Relaxed structures: Ta3Re on amorphous ZrO2

The learned potential PET-MAD made the oxide and the electrode by melting and quenching. DFT then relaxed the atoms toward forces of 0.1 eV/Å.

A periodic stack of oxide and electrode (O84Re18Ta52Zr42), relaxed in r2SCAN:
196
Lattice="10.5 0 0 0 10.5 0 0 0 25.864" pbc="T T T"
Zr 1.797 5.886 0.382
O 3.668 7.132 0.428
Zr 10.425 2.307 0.527
O 8.614 7.586 0.455
Zr 7.248 0.96 0.71
O 0.666 0.367 0.881
O 5.571 2.4 0.866
O 0.894 4.172 0.933
O 3.741 0.158 0.975
O 0.723 7.537 0.974
O 8.382 2.664 1.088
O 5.703 8.369 1.313
O 8.464 9.899 1.47
O 2.97 2.492 1.843
O 5.261 5.473 1.83
Zr 7.144 4.259 1.887
Zr 7.605 8.159 2.132
Zr 2.087 0.016 2.293
O 2.515 5.888 2.405
O 7.837 6.055 2.416
O 6.36 0.632 2.568
Zr 4.422 7.187 2.644
O 2.866 8.581 2.598
O 0.246 2.355 2.715
Zr 4.823 1.845 2.845
Zr 1.726 3.862 3.079
Zr 1.107 7.473 3.085
O 5.964 3.408 3.363
O 0.685 9.597 3.404
O 0.321 5.509 3.516
O 9.33 7.852 3.532
O 8.539 3.939 3.556
O 6.229 7.773 3.613
O 3.255 0.757 3.789
Zr 8.938 5.874 4.139
O 3.449 3.75 4.421
Zr 9.568 2.602 4.615
O 4.068 7.11 4.748
O 0.98 3.24 4.96
Zr 9.936 9.252 5.09
O 1.169 7.589 5.151
O 9.057 0.726 5.256
Zr 5.601 3.864 5.389
O 7.061 5.779 5.357
O 5.01 1.754 5.578
O 7.41 2.651 5.65
Zr 5.968 7.819 5.618
O 5.139 9.687 5.609
O 7.778 9.031 5.653
Zr 3.243 0.241 5.758
Zr 6.828 0.529 5.903
O 0.901 10.447 6.162
Zr 2.555 3.728 6.335
Zr 2.912 6.896 6.445
O 4.23 5.166 6.535
O 1.385 5.345 6.65
Re 10.455 6.792 6.829
O 2.817 8.98 6.773
O 2.696 1.794 6.969
Ta 8.039 5.849 7.145
Ta 9.672 0.845 7.452
O 4.782 7.613 7.45
Ta 8.472 8.73 7.627
Ta 7.637 3.004 7.659
Ta 4.711 1.977 7.809
Ta 1.033 9.164 7.809
Ta 10.278 4.209 8.044
Ta 4.283 9.506 8.236
Ta 5.337 4.754 8.279
Ta 6.347 7.396 8.823
Ta 6.992 0.306 8.9
Ta 1.622 1.587 8.861
Ta 10.214 6.957 9.362
Ta 8.124 5.003 10.047
Ta 2.667 6.527 10.006
Ta 9.89 10.062 10.017
Ta 9.174 2.238 10.073
Re 6.276 2.99 10.075
Ta 3.438 3.767 10.119
Ta 4.185 1.129 10.367
Ta 2.189 9.33 10.449
Ta 0.661 4.212 10.668
Ta 5.101 8.992 10.776
Ta 5.407 6.015 11.137
Ta 8.074 8.092 11.12
Re 1.196 1.288 11.385
Ta 6.85 0.85 11.591
Ta 10.345 6.441 12.114
Ta 2.831 5.394 12.513
Ta 5.386 3.374 12.591
Re 2.83 2.779 12.677
Ta 8.334 3.434 12.665
Re 7.4 5.993 12.841
Ta 3.221 8.062 12.86
Re 0.938 9.36 12.901
Ta 4.075 0.218 12.951
Ta 9.155 0.483 13.067
Ta 6.538 8.919 13.222
Ta 0.565 3.934 13.583
Re 9.117 8.154 13.771
Re 1.274 1.122 14.001
Re 6.679 1.343 14.182
Ta 5.003 6.425 14.183
Re 9.181 5.459 14.588
Ta 1.188 7.05 14.628
Ta 6.601 4.184 15.036
Re 3.157 4.594 15.026
Ta 4.315 2.047 15.105
Re 7.185 7.158 15.394
Ta 9.316 2.408 15.532
Ta 2.666 9.793 15.486
Ta 5.266 9.436 15.597
Ta 0.02 9.794 15.562
Ta 7.896 9.971 15.737
Re 1.869 2.388 16.041
Ta 0.542 5.08 16.386
Re 3.19 7.042 16.356
Re 9.433 7.598 16.609
Ta 6.822 2.003 16.866
Ta 8.211 5.186 17.151
Ta 5.448 6.069 17.162
Ta 3.995 1.042 17.643
Re 0.184 2.934 17.746
Ta 2.882 4.295 17.687
Ta 1.226 8.061 17.682
Ta 1.405 0.438 18.021
Re 6.693 8.281 18.013
Re 4.253 8.751 17.992
Ta 9.314 10.299 18.195
O 6.731 3.006 18.62
O 4.663 5.003 18.776
O 3.432 2.671 18.96
O 8.465 5.007 19.12
Zr 0.116 5.577 19.43
O 5.112 1.005 19.53
O 8.167 1.076 19.466
O 1.245 7.363 19.646
O 2.112 4.901 19.654
Zr 3.509 6.535 19.825
Zr 8.419 3.037 19.921
O 10.474 3.377 19.882
O 1.607 0.719 20.002
Zr 5.191 3.135 19.962
O 7.276 8.32 20.089
O 9.353 9.555 20.225
Zr 6.722 10.336 20.186
Zr 7.334 6.288 20.375
Zr 1.95 2.882 20.53
Zr 0.794 9.273 20.477
Zr 3.579 10.355 20.487
O 5.333 6.627 20.808
O 6.73 4.328 20.914
O 9.431 5.807 21.191
O 3.84 3.922 21.358
O 5.994 2.027 21.623
O 5.19 9.69 21.809
O 2.933 1.492 21.923
O 3.1 6.76 21.902
O 2.332 9.42 21.938
O 8.74 2.95 21.981
O 0.127 8.075 22.078
Zr 8.695 8.738 22.087
O 7.653 0.006 22.277
O 1.325 3.955 22.305
O 7.315 7.28 22.443
O 0.071 0.55 22.553
Zr 5.093 7.436 22.666
Zr 6.418 3.715 22.917
Zr 9.887 4.604 22.963
Zr 3.157 4.364 23.236
Zr 1.773 7.752 23.236
Zr 5.588 0.784 23.269
Zr 1.897 0.523 23.43
Zr 8.976 1.46 23.381
O 7.875 4.938 23.438
O 5.038 5.369 23.429
O 4.611 2.786 23.829
O 3.719 8.308 23.905
O 7.058 2.076 24.059
O 8.895 8.722 24.113
O 2.095 5.947 24.196
O 9.996 6.158 24.194
O 3.863 0.375 24.336
O 9.893 3.056 24.382
O 1.182 9.285 24.502
Zr 8.032 6.708 24.577
O 5.956 7.435 24.666
O 1.821 2.009 24.887
O 6.195 10.321 25.127
O 9.138 0.71 25.303
O 3.507 4.35 25.515
Zr 4.551 9.112 25.635
Zr 3.689 2.153 25.735
Zr 5.069 5.745 25.675
O 7.018 5.183 25.822
Zr 9.913 9.233 25.84

A periodic stack of oxide and electrode (O84Re18Ta52Zr42), relaxed in r2SCAN:
196
Lattice="10.5 0 0 0 10.5 0 0 0 26.3199" pbc="T T T"
O 6.17 10.14 0.016
Zr 2.483 3.616 0.169
Zr 7.461 1.263 0.354
Zr 7.332 6.044 0.554
O 3.274 1.72 0.712
Zr 9.655 3.606 0.745
Zr 9.616 9.085 1.031
O 0.983 4.901 1.078
O 3.491 7.033 1.271
O 0.538 7.431 1.538
O 0.468 2.429 1.579
O 7.897 3.092 1.643
Zr 2.454 8.873 1.732
O 9.002 5.368 1.8
O 8.71 0.562 1.929
O 5.975 1.412 2.046
O 8.149 8.072 2.049
O 0.723 9.983 2.023
O 3.625 3.875 2.118
O 6.212 5.39 2.211
O 3.834 10.198 2.54
Zr 4.049 1.862 2.688
Zr 4.187 5.702 2.755
Zr 0.342 5.942 2.967
Zr 0.118 1.131 3.065
Zr 7.751 4.355 3.38
O 2.138 1.615 3.469
Zr 7.376 1.127 3.643
O 2.667 8.26 3.618
O 2.108 5.67 3.802
O 5.367 7.561 3.902
Zr 7.511 8.277 3.883
O 9.091 2.418 3.967
O 6.307 9.898 3.963
O 8.87 10.075 4.14
O 6.567 3.019 4.279
O 9.687 4.83 4.338
O 10.352 7.429 4.331
Zr 4.344 9.368 4.403
O 4.435 5 4.632
O 7.506 6.189 4.553
O 4.454 1.272 4.728
O 0.328 1.026 5.202
Zr 1.604 8.028 5.436
O 1.319 3.444 5.483
Zr 2.418 1.451 5.564
O 2.659 9.87 5.604
Zr 5.55 6.369 5.73
Zr 9.938 2.997 5.816
Zr 2.628 5.02 5.821
Zr 9.262 6.347 5.932
O 3.393 7.103 5.854
O 8.3 8.31 5.89
O 7.401 1.1 5.97
Zr 9.339 10.23 6.13
Zr 5.703 2.364 6.315
O 5.321 8.635 6.523
O 3.655 3.297 6.561
O 0.836 6.3 6.58
O 6.068 4.482 6.701
O 8.82 4.456 6.737
O 0.436 9.146 6.724
O 9.47 1.565 7.4
Ta 7.148 8.138 7.581
Ta 3.82 7.504 7.86
Ta 7.445 5.141 8.095
Ta 1.948 9.819 8.146
Ta 3.057 2.049 8.179
Ta 4.559 4.657 8.186
Ta 7.688 0.809 8.301
Ta 4.84 10.135 8.309
Ta 1.046 7.128 8.694
Ta 0.364 1.541 8.968
Re 5.73 2.133 9.235
Ta 8.951 8.893 9.451
Ta 5.959 7.277 9.801
Ta 0.608 4.569 9.944
Ta 3.198 6.089 10.349
Ta 8.718 6.253 10.256
Ta 3.375 3.342 10.475
Re 5.951 4.76 10.47
Ta 3.158 0.706 10.609
Ta 8.367 3.418 10.557
Ta 3.441 8.672 10.724
Ta 6.141 10.001 10.74
Ta 0.471 9.847 10.847
Re 8.482 0.755 10.922
Ta 0.764 7.153 11.515
Ta 0.476 2.235 11.654
Ta 5.83 2.285 11.886
Ta 8.334 8.302 12.265
Ta 1.894 4.624 12.491
Ta 5.626 7.35 12.46
Re 4.518 4.715 12.713
Ta 9.685 5.113 12.693
Re 3.182 2.27 12.957
Ta 7.054 4.827 13.048
Re 8.43 2.579 13.11
Ta 1.844 10.359 13.182
Ta 4.557 10.371 13.289
Re 7.061 0.21 13.358
Re 9.698 0.274 13.365
Ta 3.055 7.155 13.432
Ta 0.169 8.278 13.957
Ta 0.591 2.594 14.415
Re 0.873 5.864 14.623
Re 8.028 6.786 14.55
Ta 5.636 2.697 14.697
Re 3.057 4.185 14.808
Re 5.794 8.416 14.855
Re 8.301 9.338 15.183
Re 5.235 5.913 15.288
Re 3.037 1.355 15.408
Ta 3.048 9.165 15.514
Ta 8.334 1.676 15.563
Re 9.507 4.312 15.578
Ta 0.436 10.289 15.889
Ta 5.763 0.145 16.197
Ta 7.204 4.645 16.494
Ta 2.792 6.414 16.486
Ta 9.849 7.204 16.491
Re 0.66 2.067 17.045
Ta 3.922 3.341 16.964
Ta 7.068 7.726 17.192
Ta 1.059 4.57 17.281
Ta 4.435 8.266 17.737
Ta 8.609 10.446 17.714
Ta 2.935 0.412 17.906
Ta 6.441 2.341 18.014
Ta 1.374 8.508 17.995
Ta 5.193 5.604 18.085
Ta 8.979 2.878 18.175
Re 0.451 0.309 18.8
O 7.957 8.786 18.798
O 0.969 4.81 19.241
O 4.286 10.057 19.216
Zr 2.567 6.154 19.663
O 4.227 4.887 19.79
Zr 6.263 9.528 19.813
Zr 9.657 8.111 19.872
O 6.087 2.766 20.003
O 8.983 3.411 20.111
O 1.298 7.84 20.101
O 9.858 10.053 20.549
Zr 2.998 9.135 20.607
Zr 0.064 4.424 21.019
O 9.576 6.36 21.014
O 6.996 8.014 21.108
O 7.102 0.506 21.248
Zr 4.478 3.451 21.218
O 3.333 1.814 21.3
Zr 7.471 3.159 21.52
O 3.627 7.147 21.533
O 1.751 5.37 21.566
O 4.897 9.48 21.596
O 6.295 4.678 22.123
O 0.748 2.881 22.211
O 2.062 9.983 22.232
Zr 8.951 0.094 22.298
Zr 5.563 7.552 22.434
O 5.776 2.391 22.704
O 9.197 4.5 22.713
O 8.62 2.047 22.804
Zr 5.683 0.347 22.869
Zr 2.144 1.485 22.879
Zr 9.064 6.601 22.947
O 9.607 8.665 22.883
O 3.684 4.084 22.998
Zr 2.699 5.993 23.202
O 0.227 0.572 23.555
O 7.307 7.204 23.639
O 7.415 10.2 23.637
O 0.476 6.737 23.766
Zr 0.94 8.973 23.789
O 4.716 6.222 23.95
O 2.732 7.975 23.944
O 3.824 0.846 23.989
Zr 10.049 2.976 23.997
O 5.316 8.88 24.09
Zr 5.515 3.946 24.303
O 1.516 2.777 24.828
Zr 7.224 8.744 25.121
O 5.958 2.01 25.345
O 9.98 4.704 25.296
O 6.996 4.782 25.434
O 2.367 5.864 25.366
Zr 4.037 7.457 25.545
O 9.001 2.273 25.639
O 4.193 4.057 25.732
O 0.645 8.678 25.753
Zr 4.442 0.58 25.884
Zr 0.472 6.435 25.93
O 8.807 7.322 25.942
O 8.632 10.037 25.917
O 5.999 7.401 26.254
O 3.417 9.311 26.254

A periodic stack of oxide and electrode (O84Re18Ta52Zr42), relaxed in r2SCAN:
196
Lattice="10.5 0 0 0 10.5 0 0 0 25.8164" pbc="T T T"
O 2.723 2.341 0.132
Zr 3.933 4.171 0.222
Zr 7.503 9.601 0.177
Zr 7.343 2.256 0.302
O 9.125 3.546 0.338
O 5.658 5.336 0.463
O 1.607 8.35 0.516
O 5.238 2.526 0.583
O 2.647 5.624 0.895
O 9.552 9.037 0.912
O 0.787 0.841 1.006
O 8.559 0.801 1.113
O 6.052 0.368 1.315
O 3.312 0.046 1.518
O 8.014 5.891 1.601
O 0.108 6.074 1.728
O 0.93 3.403 1.821
O 4.499 8.219 1.84
Zr 5.984 6.839 1.878
O 7.279 3.139 2.136
O 7.18 8.551 2.063
Zr 2.36 1.861 2.302
Zr 9.211 7.5 2.291
O 3.596 3.647 2.378
Zr 2.215 8.927 2.366
Zr 9.851 0.314 2.595
Zr 9.196 3.997 2.596
Zr 1.887 5.138 2.844
Zr 5.298 9.754 2.888
Zr 5.533 2.732 3.124
O 0.202 8.771 3.139
O 2.183 7.128 3.22
O 1.508 0.306 3.394
O 4.296 1.16 3.483
O 9.785 2.142 3.498
O 6.032 6.63 3.748
O 3.592 9.217 4.031
O 0.168 4.631 4.085
O 8.747 10.075 4.093
O 8.116 4.411 4.204
O 8.882 7.227 4.354
O 2.116 2.468 4.521
O 6.824 1.846 4.551
O 5.168 3.868 4.672
O 2.837 5.325 4.66
O 6.247 9.528 4.679
Zr 2.88 0.408 5.112
Zr 2.802 7.379 5.23
Zr 10.101 8.92 5.27
Zr 0.231 2.603 5.455
Zr 6.771 7.562 5.483
Zr 9.417 5.486 5.614
O 1.662 9.164 5.564
Zr 7.535 0.256 5.751
Zr 6.835 3.581 5.847
O 4.724 7.476 5.858
Zr 3.378 3.877 6.005
O 9.877 0.641 6.056
O 0.45 6.926 6.102
O 7.332 5.594 6.16
O 3.943 1.815 6.284
O 9.019 3.448 6.362
O 8.338 8.834 6.471
O 1.232 4.17 6.602
O 7.06 1.838 7.122
O 5.03 4.65 7.145
Re 4.813 9.272 7.165
Re 2.04 9.297 7.678
Ta 1.578 6.041 7.819
Ta 4.417 6.813 7.842
Ta 0.243 0.579 7.923
Ta 9.617 7.596 7.874
Ta 3.301 1.104 8.035
Ta 7.283 5.867 8.171
Ta 8.657 2.519 8.321
Ta 1.437 3.231 8.495
Ta 6.828 8.623 8.49
Ta 6.265 0.794 8.802
Ta 4.335 4.217 9.077
Ta 10.006 5.282 9.463
Ta 0.844 8.254 9.834
Ta 3.963 9.156 9.765
Re 7.116 3.951 9.859
Ta 8.973 10.415 10.033
Re 5.837 6.544 10.228
Re 2.838 6.066 10.317
Ta 1.568 0.546 10.519
Ta 8.465 7.519 10.46
Ta 4.356 1.603 10.662
Ta 9.975 2.765 10.669
Ta 2.026 3.669 11.228
Ta 6.331 9.66 11.326
Ta 7.384 1.94 11.428
Ta 5.027 4.05 11.958
Ta 0.064 6.099 12.005
Ta 7.913 4.985 12.1
Ta 4.615 7.407 12.316
Re 1.958 8.012 12.259
Ta 9.986 9.049 12.406
Ta 3.512 10.029 12.564
Ta 0.012 1.256 12.86
Re 7.516 7.524 12.984
Re 2.757 2.077 13.13
Ta 2.771 5.387 13.211
Re 8.014 0.146 13.406
Ta 5.472 1.396 13.357
Ta 0.217 3.85 13.822
Ta 5.678 5.479 14.144
Re 5.836 9.348 14.208
Ta 7.6 3.144 14.386
Re 0.432 6.907 14.408
Re 8.6 5.756 14.73
Ta 1.102 9.863 14.749
Ta 3.289 7.926 14.889
Re 3.588 0.411 15.072
Ta 9.019 8.673 15.203
Ta 4.4 3.354 15.387
Ta 9.451 1.205 15.509
Re 1.611 2.279 15.555
Re 2.12 5.084 15.567
Ta 6.602 7.391 15.767
Re 6.263 1.275 15.901
Ta 9.718 4.112 16.559
Re 4.771 9.156 16.747
Ta 4.299 6.05 16.805
Ta 6.756 4.714 16.874
Ta 1.088 7.257 16.91
Ta 3.858 1.589 17.378
Ta 2.302 9.807 17.384
Ta 7.301 9.758 17.368
Ta 8.783 7.018 17.524
Re 9.943 9.722 17.461
Ta 7.98 2.148 17.678
Ta 2.174 3.931 17.754
Ta 0.429 1.767 17.992
Ta 5.949 7.368 18.62
O 6.815 3.478 18.715
O 1.606 6.611 18.749
O 4.658 1.558 19.265
O 10.094 8.428 19.327
O 3.181 4.497 19.416
O 2.525 9.621 19.39
O 6.669 9.575 19.414
Zr 4.582 9.973 19.519
Zr 7.768 5.081 19.712
Zr 4.876 3.48 19.81
O 0.843 1.554 20.002
Zr 3.233 6.546 19.967
Zr 0.105 6.471 20.226
Zr 0.69 9.98 20.241
O 4.728 7.928 20.28
Zr 8.232 8.609 20.338
O 6.946 6.839 20.522
O 9.476 4.799 20.689
Zr 0.288 3.26 21.019
O 6.344 4.146 21.24
O 1.812 7.764 21.185
O 1.412 5.095 21.266
O 9.292 10.181 21.336
O 4.218 10.472 21.642
O 4.094 2.857 21.662
O 4.083 5.753 21.725
O 9.444 7.391 21.694
O 9.37 2.531 22.148
O 1.544 10.27 22.102
O 6.794 1.279 22.212
Zr 5.744 6.891 22.182
O 7.105 8.732 22.395
Zr 2.882 1.193 22.638
O 1.657 2.819 22.583
Zr 8.753 0.862 22.911
Zr 5.844 3.023 22.865
Zr 2.64 4.689 22.893
O 4.489 8.247 23.012
Zr 2.414 8.451 22.979
Zr 5.686 10.098 23.06
O 7.195 6.148 23.396
Zr 8.863 7.667 23.587
O 4.629 1.397 23.798
O 2.447 6.522 23.865
O 4.289 4.123 24.021
O 0.559 8.175 24.026
O 9.018 9.597 24.28
O 10.391 1.268 24.391
O 2.576 10.29 24.372
O 7.058 3.604 24.482
O 7.282 0.816 24.61
O 1.373 4.393 24.722
O 9.604 6.122 24.78
O 5.471 9.614 25.013
Zr 7.693 5.421 25.329
Zr 0.423 9.902 25.261
O 7.501 7.629 25.379
Zr 1.102 6.465 25.476
Zr 0.56 2.774 25.626
Zr 4.344 0.667 25.753

A periodic stack of oxide and electrode (O84Re18Ta52Zr42), relaxed in r2SCAN:
196
Lattice="10.5 0 0 0 10.5 0 0 0 25.9444" pbc="T T T"
O 8.661 3.172 0.086
O 2.252 6.091 0.054
Zr 7.311 8.844 0.112
O 8.108 0.199 0.204
Zr 6.778 1.93 0.231
Zr 3.94 9.754 0.279
Zr 4.366 6.343 0.495
O 10.446 1.528 0.957
O 0.619 3.986 1.123
O 8.547 7.588 1.151
O 0.018 9.383 1.33
O 2.606 0.168 1.36
O 3.644 7.961 1.571
O 5.885 9.345 1.649
O 3.597 4.598 1.681
O 5.233 1.7 1.768
O 8.088 4.788 1.95
O 0.524 6.858 1.88
Zr 9.317 3.114 2.148
O 5.704 6.416 2.08
O 7.682 1.954 2.169
Zr 1.659 5.239 2.216
Zr 0.971 0.432 2.421
Zr 4.092 2.895 2.905
Zr 9.632 8.155 2.935
Zr 6.57 0.447 3.135
Zr 4.843 7.979 3.24
O 8.294 9.73 3.324
O 2.328 1.899 3.384
Zr 6.923 5.494 3.457
O 10.205 1.811 3.577
O 0.036 4.419 3.564
O 5.434 4.131 3.895
O 8.395 6.795 3.932
O 0.385 9.639 4.002
O 2.602 4.381 4.081
O 5.373 9.618 4.239
O 3.22 7.376 4.303
O 5.074 1.625 4.399
O 0.251 7.134 4.622
Zr 1.104 3.001 4.681
O 5.746 6.73 4.736
O 7.584 1.301 4.764
O 7.969 4.246 4.788
Zr 9.296 0.232 5.061
Zr 9.575 5.6 5.225
Zr 4.084 5.455 5.344
Zr 6.478 2.893 5.558
Zr 1.712 8.125 5.61
O 2.606 10.06 5.714
Zr 4.535 0.163 5.874
O 0.477 1.442 5.966
O 8.226 9.253 6.121
O 4.595 3.609 6.201
O 0.178 4.149 6.27
O 2.304 6.145 6.424
O 5.017 8.856 6.828
O 8.545 6.279 6.868
Zr 6.858 7.736 6.929
O 5.926 1.288 7.065
Ta 1.696 0.415 7.41
Ta 10.07 2.535 7.535
Re 5.594 4.585 7.755
Ta 3.769 7.035 7.757
Ta 9.071 9.752 7.878
Ta 7.989 4.805 8.237
Ta 1.259 5.646 8.216
Ta 7.467 1.667 8.545
Ta 4.405 1.888 8.52
Ta 0.957 8.611 8.835
Re 8.891 7.231 8.917
Ta 4.923 9.394 8.859
Ta 1.746 2.669 9.212
Ta 3.765 4.645 9.339
Ta 5.908 6.616 9.562
Ta 10.314 0.743 9.803
Ta 7.281 9.28 9.979
Ta 9.588 3.6 10.197
Ta 2.997 7.331 10.23
Ta 2.776 10.498 10.219
Ta 6.409 3.63 10.36
Re 5.594 0.801 10.749
Ta 0.21 6.682 10.792
Ta 1.863 4.582 11.129
Re 3.672 2.577 11.193
Ta 9.443 9.021 11.423
Ta 7.873 6.276 11.587
Ta 8.262 1.562 11.685
Ta 5.096 8.404 11.703
Ta 4.758 5.352 12.015
Ta 0.994 1.692 12.14
Re 1.473 9.379 12.197
Re 7.914 3.931 12.676
Re 10.401 4.72 12.738
Ta 2.367 6.617 12.904
Ta 5.554 2.569 13.047
Ta 6.688 10.345 13.016
Ta 3.643 0.3 13.051
Re 10.157 7.386 13.384
Ta 2.707 3.505 13.741
Re 7.612 7.938 13.742
Ta 9.695 10.44 13.842
Re 6.238 5.341 14.242
Re 10.335 2.822 14.476
Ta 4.986 8.542 14.593
Ta 7.765 2.294 14.81
Ta 8.666 5.421 14.882
Ta 1.825 8.438 14.853
Re 5.129 0.924 15.244
Ta 0.815 5.562 15.221
Ta 1.693 1.133 15.264
Ta 3.663 5.96 15.358
Ta 7.427 9.951 15.613
Re 4.871 3.446 15.669
Ta 9.589 8.087 15.851
Re 2.179 3.549 16.29
Re 9.641 0.762 16.412
Ta 6.673 7.157 16.417
Re 3.284 9.91 16.461
Re 6.974 4.513 16.865
Ta 9.829 3.384 17.179
Re 4.069 7.594 17.271
Ta 1.397 7.059 17.397
Ta 6.587 1.936 17.503
Ta 3.582 1.825 17.619
Ta 0.918 9.763 17.591
Ta 5.613 9.791 17.739
Ta 8.906 6.014 17.893
Ta 4.671 4.821 18.006
Ta 8.551 9.243 18.023
O 0.171 2.892 19.009
O 0.341 6.373 18.99
O 4.467 6.743 19.106
O 7.288 2.184 19.381
O 2.792 1.48 19.469
Zr 6.443 7.479 19.512
O 1.077 9.96 19.595
O 7.95 6.112 19.794
O 5.505 9.488 19.887
Zr 7.381 0.26 20.031
Zr 7.282 4.16 20.013
O 5.168 4.483 19.994
O 2.468 4.85 20.028
Zr 0.347 4.634 20.13
Zr 0.64 1.335 20.279
O 8.639 8.95 20.346
Zr 0.248 8.08 20.355
Zr 3.518 10.087 20.463
Zr 3.651 3.1 20.554
O 2.469 8.138 20.736
O 9.278 1.16 21.01
Zr 3.668 6.267 20.974
O 9.055 4.065 21.224
O 0.119 6.197 21.448
O 1.598 2.749 21.481
O 4.28 1.31 21.587
O 5.569 6.828 21.564
O 1.983 0.175 21.927
O 6.632 3.258 21.859
O 7.068 0.235 22.082
O 3.824 4.478 22.293
O 0.151 8.865 22.284
O 4.391 9.261 22.399
Zr 8.388 2.234 22.58
O 8.236 7.241 22.718
Zr 8.614 9.227 22.721
O 3.186 7.047 22.85
Zr 9.345 5.644 23.026
Zr 2.177 8.927 23.127
Zr 2.478 1.784 23.309
Zr 5.372 0.429 23.368
Zr 5.4 7.508 23.494
O 9.674 3.463 23.555
Zr 5.646 3.868 23.612
O 9.154 0.522 23.669
O 7.375 4.997 23.826
O 4.34 2.302 23.942
O 0.74 6.508 23.88
O 6.647 9.077 23.945
Zr 2.479 5.486 24.024
O 6.878 2.052 24.051
O 3.24 0.009 24.233
O 1.864 3.622 24.257
O 4.544 5.558 24.477
O 0.923 1.323 24.555
O 9.162 8.637 24.836
O 4.102 8.099 25.019
O 1.216 8.964 24.955
O 9.491 5.68 25.243
Zr 0.135 3.069 25.278
Zr 10.114 10.439 25.423
O 5.522 0.321 25.467
O 6.372 6.949 25.518
O 6.082 3.885 25.85
Zr 0.154 7.348 25.801
Zr 7.63 5.292 25.916
